Relaxed structures: amorphous Fe64Nb20Co16

A learned potential made each cell by melting and quenching, and DFT then relaxed it at 0 K.

A cell of the glass, with its volume free (16 Co, 64 Fe and 20 Nb atoms), relaxed in r2SCAN:
100
Lattice="10.9099 0 0 0 10.9099 0 0 0 10.9099" pbc="T T T"
Nb 9.088 6.182 0.098
Nb 7.311 0.596 0.299
Fe 2.092 8.069 0.281
Fe 5.083 2.202 0.376
Fe 0.287 3.72 0.497
Fe 2.771 3.434 0.594
Fe 8.802 3.743 0.601
Fe 6.747 6.683 0.71
Fe 3.14 0.989 0.881
Co 9.741 1.439 1.064
Fe 3.874 9.669 1.057
Co 4.432 7.396 1.184
Nb 0.917 10.334 1.234
Nb 4.895 4.872 1.349
Fe 2.195 5.99 1.484
Fe 0.048 7.754 1.728
Fe 9.342 9.979 1.746
Fe 1.208 1.952 2.077
Nb 6.671 9.119 2.141
Nb 6.926 2.832 2.173
Fe 10.545 5.431 2.174
Fe 5.226 0.448 2.328
Fe 8.63 7.544 2.314
Fe 2.32 8.386 2.585
Fe 9.934 3.103 2.653
Fe 1.723 4.139 2.819
Fe 8.164 5.121 2.836
Fe 7.837 0.665 2.979
Nb 3.89 2.597 2.992
Fe 6.141 6.506 3.214
Fe 2.413 10.845 3.171
Fe 4.451 9.039 3.372
Nb 10.396 0.691 3.705
Nb 3.672 6.332 3.685
Fe 1.171 6.58 3.748
Fe 0.317 9.139 3.822
Fe 8.617 9.487 4.09
Fe 5.756 4.158 4.187
Fe 6.13 1.674 4.451
Fe 1.677 2.105 4.523
Fe 8.365 2.871 4.475
Nb 9.776 7.036 4.491
Co 6.36 10.233 4.512
Nb 10.687 4.219 4.688
Co 7.248 7.733 4.791
Fe 2.868 4.151 5.01
Fe 2.515 8.55 5.028
Nb 3.894 0.308 5.059
Fe 8.223 0.693 5.495
Nb 7.726 5.147 5.548
Fe 1.386 10.615 5.565
Co 4.885 5.693 5.798
Nb 5.012 8.576 5.776
Fe 1.892 6.125 5.949
Fe 4.625 2.735 6.045
Fe 9.949 9.945 6.04
Fe 10.687 1.567 6.114
Fe 0.559 8.091 6.542
Fe 7.126 2.691 6.674
Fe 7.512 9.425 6.719
Fe 2.372 1.797 6.804
Fe 10.268 5.597 6.776
Co 8.81 7.47 6.77
Fe 0.984 3.768 6.893
Co 9.363 3.265 6.977
Fe 6.437 6.87 7.074
Nb 5.75 0.434 7.162
Nb 3.466 4.555 7.546
Fe 3.465 7.308 7.498
Fe 3.263 9.891 7.526
Fe 5.877 4.386 7.749
Fe 8.813 0.755 7.789
Nb 0.659 10.681 8.059
Co 1.297 5.934 8.19
Co 5.522 8.884 8.231
Co 9.46 9.275 8.369
Fe 0.088 2.149 8.504
Nb 8.066 5.1 8.463
Fe 10.122 7.032 8.709
Fe 1.575 8.14 8.816
Fe 7.627 7.793 8.945
Fe 6.3 2.246 9.032
Nb 3.391 1.749 9.105
Fe 10.399 4.425 9.09
Co 7.331 10.35 9.051
Fe 1.759 3.812 9.35
Nb 5.418 6.384 9.483
Fe 8.802 2.407 9.568
Co 3.836 8.422 9.713
Co 4.431 3.954 9.781
Fe 2.381 10.293 9.94
Fe 4.947 10.822 9.917
Fe 9.797 0.1 10.096
Co 3.001 5.97 10.056
Fe 10.742 8.713 10.383
Fe 1.058 1.54 10.532
Co 6.742 4.162 10.523
Fe 0.666 6.158 10.549
Co 6.01 8.816 10.642
Fe 8.382 8.811 10.868

A cell of the glass, with its volume free (16 Co, 64 Fe and 20 Nb atoms), relaxed in r2SCAN:
100
Lattice="10.9192 0 0 0 10.9192 0 0 0 10.9192" pbc="T T T"
Fe 7.988 8.698 0.141
Fe 5.329 0.845 0.247
Nb 0.853 3.602 0.186
Nb 6.075 6.21 0.323
Fe 5.604 8.86 0.41
Nb 2.677 1.191 0.645
Nb 6.717 3.156 0.732
Fe 8.808 4.704 0.887
Fe 9.23 2.233 1.008
Co 9.583 10.558 1.13
Fe 10.908 5.965 1.182
Fe 10.274 8.309 1.273
Fe 3.532 7.616 1.447
Nb 1.594 9.712 1.581
Fe 6.963 10.375 1.576
Fe 0.307 1.187 1.738
Co 8.408 7.006 1.79
Co 2.233 5.104 2.05
Co 4.176 2.541 2.105
Co 4.568 5.233 2.15
Fe 4.424 10.514 2.111
Fe 10.698 3.723 2.477
Fe 6.236 1.423 2.626
Fe 1.414 7.424 2.591
Fe 1.915 2.721 2.745
Fe 6.977 5.388 2.675
Nb 5.787 7.935 2.723
Fe 8.504 0.742 2.916
Fe 8.412 9.07 3.006
Fe 8.257 3.206 3.069
Fe 9.301 5.485 3.291
Co 10.503 10.163 3.413
Fe 5.779 3.545 3.542
Fe 1.868 0.414 3.588
Fe 10.25 7.604 3.667
Fe 10.396 1.732 3.902
Co 0.776 5.404 3.89
Fe 3.306 6.917 3.983
Fe 3.712 9.465 4.102
Nb 3.204 4.213 4.33
Nb 6.402 10.241 4.423
Nb 4.226 1.402 4.464
Co 5.432 5.708 4.501
Fe 7.708 7.188 4.588
Fe 1.326 9.11 4.57
Co 10.13 3.848 4.874
Fe 7.111 1.952 5.001
Fe 8.824 0.004 5.113
Fe 1.4 2.304 5.205
Nb 7.728 4.601 5.315
Fe 5.256 7.797 5.315
Fe 9.865 6.109 5.628
Fe 0.23 0.112 5.66
Fe 1.168 6.985 5.654
Fe 5.291 3.649 5.866
Nb 9.604 8.766 5.982
Fe 2.654 10.873 6.102
Fe 2.999 8.313 6.171
Fe 3.721 5.686 6.498
Fe 4.848 9.994 6.511
Nb 9.679 2.22 6.578
Nb 0.99 4.641 6.652
Fe 6.959 8.627 6.746
Fe 5.349 1.441 6.779
Fe 3.079 2.785 6.788
Co 6.063 5.828 6.99
Nb 7.543 0.355 7.276
Fe 8.199 6.664 7.324
Fe 7.282 3.158 7.385
Fe 0.91 9.251 7.409
Fe 1.262 1.139 7.619
Fe 9.419 4.699 7.725
Fe 4.779 7.731 7.667
Fe 10.671 7.096 7.833
Fe 10.033 10.909 8.048
Co 2.334 6.851 8.115
Fe 4.902 3.587 8.151
Fe 3.136 9.393 8.372
Fe 0.213 3.121 8.484
Fe 8.585 8.956 8.522
Fe 2.549 4.499 8.716
Nb 3.935 0.937 8.803
Fe 4.672 5.712 9.035
Nb 5.877 9.836 9.044
Co 6.675 7.368 9.058
Fe 6.34 2.001 9.259
Co 6.972 4.681 9.299
Co 2.211 2.338 9.449
Fe 0.395 5.417 9.429
Fe 8.852 3.1 9.569
Co 1.509 10.648 9.571
Fe 4.041 7.73 9.946
Nb 9.091 6.595 9.976
Fe 10.307 9.534 10.049
Fe 10.765 1.241 10.148
Nb 8.075 0.427 10.202
Nb 1.263 7.872 10.251
Nb 4.183 3.649 10.745
Co 3.533 9.845 10.743
Fe 2.692 5.803 10.793

A cell of the glass, with its volume free (16 Co, 64 Fe and 20 Nb atoms), relaxed in r2SCAN:
100
Lattice="10.9 0 0 0 10.9 0 0 0 10.9" pbc="T T T"
Fe 10.197 2.673 0.125
Fe 10.466 4.949 0.236
Fe 2.326 8.047 0.302
Fe 4.42 3.829 0.476
Co 4.707 6.301 0.731
Nb 8.456 8.969 0.713
Co 1.452 3.645 0.875
Nb 5.108 8.907 1.101
Fe 6.114 2.259 1.161
Fe 8.255 4.076 1.217
Nb 8.626 1.222 1.345
Nb 2.349 10.447 1.3
Co 10.512 10.71 1.255
Fe 3.09 2.136 1.448
Fe 6.964 6.504 1.437
Fe 0.498 8.498 1.798
Fe 0.702 1.689 2.101
Nb 9.495 6.625 2.136
Fe 4.778 0.356 2.199
Fe 1.025 5.755 2.163
Co 2.817 7.201 2.283
Fe 5.934 4.594 2.387
Fe 3.461 4.958 2.36
Fe 10.139 3.568 2.581
Fe 7.157 10.609 2.756
Co 7.51 2.521 3.114
Co 7.344 8.007 3.132
Co 9.436 9.253 3.056
Fe 4.565 2.812 3.217
Fe 4.977 6.903 3.275
Fe 0.743 10.489 3.379
Fe 1.988 3.595 3.457
Fe 2.771 1 3.625
Fe 8.022 5.127 3.625
Nb 2.971 9.121 3.663
Fe 9.368 0.916 3.752
Fe 0.44 7.745 4.058
Fe 5.603 9.28 4.077
Co 5.583 0.985 4.326
Nb 10.688 5.107 4.476
Fe 2.336 6.295 4.47
Nb 0.603 2.093 4.824
Fe 4.16 4.874 4.848
Co 9.128 7.293 4.829
Co 9 3.129 4.936
Nb 6.392 3.541 5.007
Fe 7.926 9.326 5.048
Nb 10.421 9.995 5.325
Nb 6.538 6.748 5.445
Fe 7.634 0.92 5.454
Fe 3.484 2.363 5.479
Co 4.088 10.6 5.488
Fe 4.216 7.842 5.558
Co 1.878 0.087 5.827
Fe 1.869 4.208 5.964
Fe 1.732 8.435 6.037
Fe 8.644 5.36 6.312
Fe 9.79 1.318 6.502
Fe 0.613 6.175 6.585
Fe 5.534 1.701 6.763
Fe 10.247 8.057 6.821
Nb 6.041 9.762 6.772
Fe 10.407 3.777 6.865
Fe 5.557 4.624 7.033
Nb 3.154 6.211 7.25
Fe 1.371 2.158 7.426
Nb 7.865 3.01 7.406
Fe 7.969 7.72 7.387
Fe 8.79 10.166 7.385
Fe 3.429 9.069 7.507
Fe 3.555 3.522 7.571
Fe 5.49 7.429 7.817
Nb 3.469 0.796 7.994
Nb 0.633 10.367 7.988
Fe 7.183 0.703 8.386
Fe 7.201 5.591 8.386
Co 9.949 6.191 8.478
Fe 1.35 7.722 8.638
Fe 10.062 1.994 8.683
Nb 0.932 4.391 8.822
Fe 9.619 8.509 9.12
Nb 5.542 2.666 9.24
Fe 4.725 5.3 9.23
Fe 7.326 9.233 9.215
Fe 5.086 9.837 9.264
Fe 8.997 4.192 9.378
Fe 3.886 7.647 9.528
Fe 2.932 2.983 9.748
Fe 2.736 9.817 9.697
Fe 9.286 0.022 9.847
Co 7.875 2.301 10.134
Fe 6.289 7.275 10.089
Nb 1.26 1.218 10.224
Co 8.499 6.414 10.412
Co 0.428 9.478 10.402
Fe 6.591 4.677 10.633
Nb 2.451 5.645 10.604
Fe 4.217 0.823 10.666
Fe 0.041 7.139 10.68
Fe 6.627 0.095 10.89

A cell of the glass, with its volume free (16 Co, 64 Fe and 20 Nb atoms), relaxed in r2SCAN:
100
Lattice="10.9037 0 0 0 10.9037 0 0 0 10.9037" pbc="T T T"
Fe 9.492 8.93 0.018
Fe 9.296 4.688 0.098
Fe 5.15 2.501 0.449
Nb 6.491 8.274 0.624
Nb 8.084 0.261 0.74
Nb 6.532 5.103 0.826
Fe 10.687 0.222 0.919
Nb 3.358 4.469 0.926
Fe 3.788 8.87 0.999
Co 2.404 6.817 1.152
Fe 2.094 10.668 1.319
Fe 0.959 2.429 1.386
Fe 0.883 8.522 1.355
Fe 9.486 2.674 1.535
Co 3.197 1.783 1.563
Nb 9.17 6.93 1.709
Nb 5.276 0.295 1.927
Nb 0.476 5.032 2.034
Fe 4.841 6.594 2.119
Fe 7.089 2.458 2.316
Fe 9.789 9.453 2.319
Fe 8.366 4.501 2.43
Co 7.601 9.163 2.62
Fe 4.915 3.538 2.734
Fe 9.702 0.952 3.089
Fe 7.065 6.84 3.11
Fe 5.244 8.83 3.126
Fe 2.368 3.406 3.254
Fe 2.996 5.674 3.266
Fe 2.939 8.023 3.311
Fe 3.222 10.352 3.417
Fe 1.422 1.202 3.469
Fe 0.642 7.174 3.517
Co 7.23 0.314 3.616
Fe 10.831 3.132 3.749
Nb 0.628 9.829 3.933
Co 3.745 1.706 4.02
Fe 9.501 5.438 4.216
Fe 9.234 7.992 4.213
Fe 6.676 4.692 4.32
Fe 5.958 2.219 4.482
Nb 8.512 2.654 4.683
Fe 1.156 4.972 4.664
Fe 5.112 6.809 4.765
Fe 9.054 10.347 4.841
Fe 5.114 10.774 4.835
Co 6.793 8.945 4.888
Nb 4.115 4.29 5.303
Fe 10.703 1.093 5.48
Fe 2.658 6.601 5.495
Fe 7.629 6.734 5.457
Co 1.809 8.599 5.583
Co 4.129 8.79 5.587
Fe 2.572 0.02 5.78
Nb 1.867 2.559 5.857
Nb 10.568 6.719 6.147
Co 10.608 3.84 6.165
Nb 7.042 0.516 6.402
Fe 4.45 1.721 6.356
Fe 8.452 4.681 6.394
Fe 8.543 8.748 6.532
Fe 6.539 3.137 6.728
Co 0.167 9.538 6.759
Fe 6.082 5.48 6.913
Fe 6.065 8.092 7.005
Fe 1.748 5.047 7.069
Fe 9.192 2.436 7.338
Co 9.239 10.842 7.321
Fe 4.926 10.374 7.532
Co 3.648 3.655 7.728
Fe 0.533 0.804 7.755
Nb 3.957 6.639 7.761
Fe 8.213 6.693 7.783
Fe 2.795 9.397 7.769
Fe 1.32 7.339 8.016
Fe 2.85 1.104 8.098
Fe 1.11 3.157 8.386
Fe 10.263 5.094 8.453
Fe 9.981 8.208 8.505
Nb 5.346 1.867 8.829
Fe 7.748 1.215 8.915
Nb 7.632 4.316 8.91
Nb 7.543 9.264 8.95
Fe 6.235 6.709 9.216
Fe 2.395 5.316 9.44
Fe 4.808 8.806 9.383
Fe 4.997 4.454 9.515
Co 9.76 10.81 9.541
Nb 1.013 9.675 9.679
Nb 9.883 2.357 9.897
Fe 3.073 2.805 9.941
Co 2.657 7.932 9.921
Fe 8.479 6.776 10.121
Fe 1.378 1.242 10.197
Fe 3.657 0.155 10.291
Nb 0.247 6.735 10.42
Fe 5.983 10.735 10.364
Co 0.775 4.045 10.544
Co 4.422 6.586 10.641
Fe 7.429 2.671 10.859
